Relaxed surfaces of ZnPo2Be3Te2 (Pm)

Miller indices refer to the conventional cell with roughly a = 7.2 Å, b = 4.1 Å, c = 6.8 Å, beta = 90.1°. A slab's termination, or an adsorbate's site, needn't be the most stable one. Unless it was free, the lattice is the bulk crystal's, which may come from another functional.

A (100) slab (6 Be, 4 Po, 4 Te and 2 Zn atoms), relaxed in r2SCAN+rVV10 with the first 8 atoms held:
16
Lattice="4.1221 0 0 0 6.8011 0 0 0 26.1381" pbc="T T F"
Te 2.061 5.896 10.509
Be 2.061 3.456 10.552
Zn 0 0.007 11.792
Po 0 2.691 11.833
Be 0 3.376 14.305
Po 0 5.928 14.324
Te 2.061 2.534 15.419
Be 2.061 0.061 15.453
Po 0 5.973 6.941
Be 0 3.68 7.723
Be 2.061 6.726 8.223
Te 2.061 2.495 8.262
Be 2.061 3.399 17.74
Te 2.061 5.896 17.701
Zn 0 0.417 18.437
Po 0 2.888 19.14

A (110) slab (9 Be, 6 Po, 6 Te and 3 Zn atoms), relaxed in r2SCAN+rVV10 with the first 8 atoms held:
24
Lattice="6.8011 0 0 0.0127 8.2578 0 0 0 22.7078" pbc="T T F"
Te 2.521 4.126 10.747
Po 2.691 8.248 10.742
Zn 6.808 8.212 10.722
Be 0.049 4.155 10.763
Be 3.456 6.109 11.889
Te 5.896 6.072 11.867
Be 3.363 2.132 11.977
Po 5.915 2.149 11.986
Po 2.884 2.066 6.967
Te 2.591 6.166 7.201
Zn 0.402 2.016 7.645
Be 0.355 6.198 7.79
Te 5.899 8.142 8.198
Be 3.409 8.202 8.284
Be 3.284 4.148 8.394
Po 5.891 4.189 8.402
Te 2.519 2.077 14.307
Po 2.628 6.171 14.322
Be 6.751 2.101 14.41
Zn 6.637 6.154 14.387
Be 3.743 0.07 14.882
Be 3.783 4.044 14.918
Te 5.969 4.002 15.694
Po 5.986 0.108 15.759

A (010) slab (9 Be, 6 Po, 6 Te and 3 Zn atoms), relaxed in r2SCAN+rVV10 with the first 8 atoms held:
24
Lattice="6.8011 0 0 0.0127 7.1555 0 0 0 24.6052" pbc="T T F"
Zn 6.795 2.322 11.272
Po 2.679 2.363 11.272
Be 3.363 4.836 11.272
Po 5.915 4.855 11.272
Te 5.883 1.039 13.333
Be 3.443 1.082 13.333
Te 2.521 5.949 13.333
Be 0.049 5.983 13.333
Po 2.779 2.281 7.001
Po 5.92 5.003 6.969
Zn 0.251 2.713 7.599
Be 3.657 4.452 7.76
Be 0.017 5.942 9.142
Te 5.888 1.035 9.176
Be 3.435 1.125 9.161
Te 2.514 5.967 9.245
Po 2.666 2.381 15.393
Po 5.91 4.81 15.389
Be 3.353 4.873 15.387
Zn 6.758 2.217 15.528
Be 0.245 6.361 16.948
Be 3.702 0.758 16.966
Te 2.523 5.923 17.42
Te 5.906 1.11 17.745

A (310) slab (15 Be, 10 Po, 10 Te and 5 Zn atoms), relaxed in r2SCAN+rVV10 with the first 8 atoms held:
40
Lattice="6.8011 0 0 0.0127 14.2872 0 0 0 22.7635" pbc="T T F"
Be 3.456 5.91 11.316
Te 5.896 5.888 11.279
Be 0.049 1.213 11.429
Te 2.521 1.196 11.4
Zn 0.007 8.314 11.357
Po 2.691 8.335 11.392
Be 3.376 13.141 11.468
Po 5.928 13.151 11.485
Te 5.913 12.96 6.882
Po 2.786 1.357 7.125
Po 5.943 5.822 7.155
Te 2.532 8.267 7.296
Zn 0.265 0.806 7.653
Be 3.779 13.474 7.724
Be 0.254 7.902 7.827
Be 3.624 6.252 7.893
Zn 6.771 11.975 9.15
Be 3.456 9.432 9.224
Te 5.906 9.483 9.166
Be 0.029 4.813 9.305
Po 2.689 11.905 9.323
Be 3.351 2.369 9.38
Po 5.916 2.438 9.425
Te 2.516 4.717 9.377
Be 3.463 2.262 13.427
Te 5.917 2.341 13.386
Po 2.678 4.726 13.441
Te 2.532 11.909 13.449
Zn 6.763 4.838 13.53
Be 3.351 9.555 13.529
Po 5.911 9.611 13.548
Be 0.04 11.975 13.581
Be 3.678 6.395 14.988
Be 0.265 7.998 15.017
Be 3.731 13.359 14.95
Zn 0.286 0.754 15.05
Te 2.538 8.402 15.51
Po 2.8 1.238 15.655
Te 5.934 12.853 15.656
Po 5.944 5.985 15.834

A (100) slab (9 Be, 6 Po, 6 Te and 3 Zn atoms), relaxed in r2SCAN+rVV10 with the first 8 atoms held:
24
Lattice="4.1221 0 0 0 6.8011 0 0 0 33.2935" pbc="T T F"
Be 0 3.376 14.305
Po 0 5.928 14.324
Te 2.061 2.534 15.419
Be 2.061 0.061 15.453
Be 2.061 3.469 17.707
Te 2.061 5.909 17.665
Zn 0 0.02 18.947
Po 0 2.704 18.988
Po 0 5.969 6.918
Be 0 3.682 7.731
Be 2.061 6.731 8.19
Te 2.061 2.502 8.291
Te 2.061 5.895 10.473
Be 2.061 3.465 10.602
Zn 0 6.781 11.77
Po 0 2.675 11.85
Be 0 3.376 21.46
Po 0 5.932 21.483
Be 2.061 0.075 22.604
Te 2.061 2.548 22.569
Be 2.061 3.413 24.891
Te 2.061 5.911 24.853
Zn 0 0.431 25.59
Po 0 2.903 26.291
